Relaxed structures: In0.625Al0.375P/In0.3125Al0.6875P on In0.625Al0.375P(001)

Each layer is strained to the substrate's lattice, and an alloy is one quasirandom cell.

Bulk In0.3125Al0.6875P, strained in its (001) plane (11 Al, 5 In and 16 P atoms), relaxed in r2SCAN+rVV10:
32
Lattice="8.0992 0 0 0 8.0992 0 0 0 10.8858" pbc="T T T"
In 0.005 4.084 0.684
Al 4.049 4.083 0.679
In 0.007 8.063 0.68
In 4.045 8.066 0.676
P 2.125 4.051 2.131
P 5.975 4.163 2.068
P 2.027 0.002 2.22
P 6.075 7.993 2.158
Al 2.041 2.041 3.484
In 6.059 2.048 3.485
Al 2.042 6.06 3.475
Al 6.059 6.058 3.479
P 4.06 6.074 4.792
P 8.09 6.06 4.767
P 0.099 2.033 4.876
P 3.949 2.025 4.903
Al -0.001 4.077 6.118
Al 4.049 4.08 6.123
Al -0.001 8.066 6.123
Al 4.048 8.069 6.127
P 6.073 4.048 7.429
P 2.024 4.16 7.37
P 2.034 7.99 7.396
P 6.061 0 7.455
In 2.044 2.04 8.768
Al 6.056 2.041 8.771
Al 2.039 6.058 8.765
Al 6.057 6.058 8.76
P 0.008 6.072 10.001
P 7.999 2.024 10.115
P 4.039 5.974 10.09
P 4.15 2.124 10.203

A superlattice of the two layers (22 Al, 26 In and 48 P atoms), relaxed in r2SCAN:
96
Lattice="8.0992 0 0 0 8.0992 0 0 0 33.4687" pbc="T T T"
Al 4.016 4.066 0.733
In 0.037 8.075 0.708
In 0.037 4.069 0.758
In 4.015 8.077 0.754
P 5.96 4.051 2.071
P 2.145 4.072 2.168
P 6.088 8.098 2.181
P 2.013 8.083 2.276
In 6.04 2.06 3.627
In 6.039 6.039 3.632
In 2.063 2.061 3.703
In 2.063 6.042 3.743
P 8.069 2.138 5.12
P 8.061 5.963 5.134
P 4.086 2.024 5.235
P 4.095 6.076 5.25
Al 4.094 0.003 6.509
In 8.042 0.004 6.5
Al 4.091 4.047 6.501
Al 8.053 4.047 6.494
P 2.022 4.049 7.672
P 2.129 0 7.785
P 6.073 4.048 7.865
P 5.955 0.001 7.978
In 2.061 2.061 9.22
Al 6.044 2.056 9.218
In 2.06 6.038 9.221
Al 6.044 6.043 9.22
P 7.996 2.014 10.539
P 7.997 6.085 10.544
P 4.161 2.141 10.648
P 4.159 5.959 10.653
In 4.094 0.004 12.023
Al 4.094 4.047 12.046
In 8.051 4.046 12.027
In 8.05 0.003 12.068
P 2.123 4.037 13.353
P 2.044 0.012 13.484
P 5.971 4.047 13.471
P 6.048 0.003 13.602
In 2.067 6.031 14.908
In 2.069 2.069 14.951
In 6.03 2.068 15.035
In 6.028 6.031 15.028
P 0.026 2.047 16.43
P 0.04 6.05 16.392
P 3.999 5.963 16.533
P 4.021 2.136 16.57
In 0.041 4.064 17.929
Al 4.014 4.067 17.941
In 0.043 8.081 17.878
In 4.009 8.085 17.918
P 5.981 4.146 19.263
P 6.087 8.006 19.329
P 2.122 4.049 19.401
P 2.015 0.004 19.469
Al 6.063 6.062 20.646
Al 2.038 2.037 20.717
In 6.063 2.041 20.682
Al 2.038 6.064 20.703
P 4.075 6.077 21.972
P 8.076 6.062 21.952
P 0.091 2.032 22.076
P 3.959 2.024 22.098
Al 4.057 4.083 23.295
Al 8.093 4.081 23.29
Al 4.057 8.066 23.299
Al 8.093 8.064 23.295
P 2.023 4.162 24.521
P 2.034 7.989 24.543
P 6.064 0 24.611
P 6.077 4.049 24.591
In 2.041 2.037 25.905
Al 6.062 2.037 25.91
Al 2.037 6.063 25.901
Al 6.063 6.062 25.896
P 0.008 6.085 27.13
P 7.998 2.011 27.25
P 4.042 5.977 27.196
P 4.155 2.12 27.316
Al 4.056 4.086 28.647
In 0.003 4.087 28.668
In 0.002 8.058 28.712
In 4.053 8.061 28.658
P 5.97 4.175 30.032
P 2.135 4.054 30.069
P 6.052 7.985 30.173
P 2.054 8.098 30.206
Al 2.065 2.062 31.418
In 6.034 2.07 31.445
Al 2.063 6.039 31.42
Al 6.037 6.037 31.473
P 0.113 2.046 32.732
P 0.016 6.045 32.652
P 4.031 5.975 32.782
P 3.933 2.121 32.862
